Relaxed crystal structures

Pb2TiGeO6 (Fm-3m), relaxed in HSE06:
{"group": "Fm-3m", "cell": {"a": 7.75}, "sites": [["Pb", "8c", 0.25, 0.25, 0.25], ["Ge", "4a", 0, 0, 0], ["Ti", "4b", 0.5, 0.5, 0.5], ["O", "24e", 0.2464, 0, 0]]}

Pb2TiO3(TeO3) (R3), relaxed in HSE06:
{"group": "R3", "cell": {"a": 5.764, "c": 15.977}, "sites": [["Pb", "3a", 0, 0, 0.28], ["Pb", "3a", 0, 0, 0.7974], ["Te", "3a", 0, 0, 0.0222], ["Ti", "3a", 0, 0, 0.5074], ["O", "9b", 0.133, 0.3375, 0.0756], ["O", "9b", 0.8969, 0.6461, 0.8907]]}

Pb2TiPoO6 (R3m), relaxed in HSE06:
{"group": "R3m", "cell": {"a": 5.866, "c": 15.236}, "sites": [["Pb", "3a", 0, 0, 0], ["Pb", "3a", 0, 0, 0.4997], ["Ti", "3a", 0, 0, 0.2187], ["Po", "3a", 0, 0, 0.7212], ["O", "9b", 0.1618, 0.8382, 0.272], ["O", "9b", 0.1797, 0.8203, 0.7846]]}

Ba2TiPoO6 (R3), relaxed in HSE06:
{"group": "R3", "cell": {"a": 5.936, "c": 14.669}, "sites": [["Ba", "3a", 0, 0, 0], ["Ba", "3a", 0, 0, 0.498], ["Ti", "3a", 0, 0, 0.7467], ["Po", "3a", 0, 0, 0.248], ["O", "9b", 0.0118, 0.4824, 0.5049], ["O", "9b", 0.153, 0.7947, 0.3487]]}

Tl2TiWO6 (Imma), relaxed in HSE06:
{"group": "Imma", "cell": {"a": 7.392, "b": 7.337, "c": 10.498}, "sites": [["Ti", "4a", 0, 0, 0], ["W", "4c", 0.25, 0.25, 0.25], ["Tl", "4b", 0, 0, 0.5], ["Tl", "4d", 0.25, 0.25, 0.75], ["O", "4e", 0, 0.25, 0.9442], ["O", "4e", 0, 0.25, 0.3101], ["O", "16j", 0.1866, 0.0689, 0.1292]]}

Bi2MgTiO6 (R3), relaxed in HSEsol:
{"group": "R3", "cell": {"a": 5.537, "c": 13.814}, "sites": [["Bi", "3a", 0, 0, 0.296], ["Bi", "3a", 0, 0, 0.7898], ["Mg", "3a", 0, 0, 0.0129], ["Ti", "3a", 0, 0, 0.5132], ["O", "9b", 0.1061, 0.3636, 0.0786], ["O", "9b", 0.8941, 0.6723, 0.909]]}

TiSn2SiO6 (R3m), relaxed in HSE06:
{"group": "R3m", "cell": {"a": 5.38, "c": 13.379}, "sites": [["Sn", "3a", 0, 0, 0.28], ["Sn", "3a", 0, 0, 0.7733], ["Si", "3a", 0, 0, 0.0056], ["Ti", "3a", 0, 0, 0.5123], ["O", "9b", 0.1636, 0.3272, 0.0679], ["O", "9b", 0.843, 0.686, 0.91]]}

Pb2TiPoO6 (C2/m), relaxed in HSE06:
{"group": "C2/m", "cell": {"a": 9.912, "b": 5.795, "c": 5.93, "beta": 124.79}, "sites": [["Pb", "4i", 0.2555, 0, 0.782], ["Ti", "2a", 0, 0, 0], ["Po", "2d", 0, 0.5, 0.5], ["O", "4i", 0.2311, 0, 0.3028], ["O", "8j", 0.0491, 0.2405, 0.8178]]}
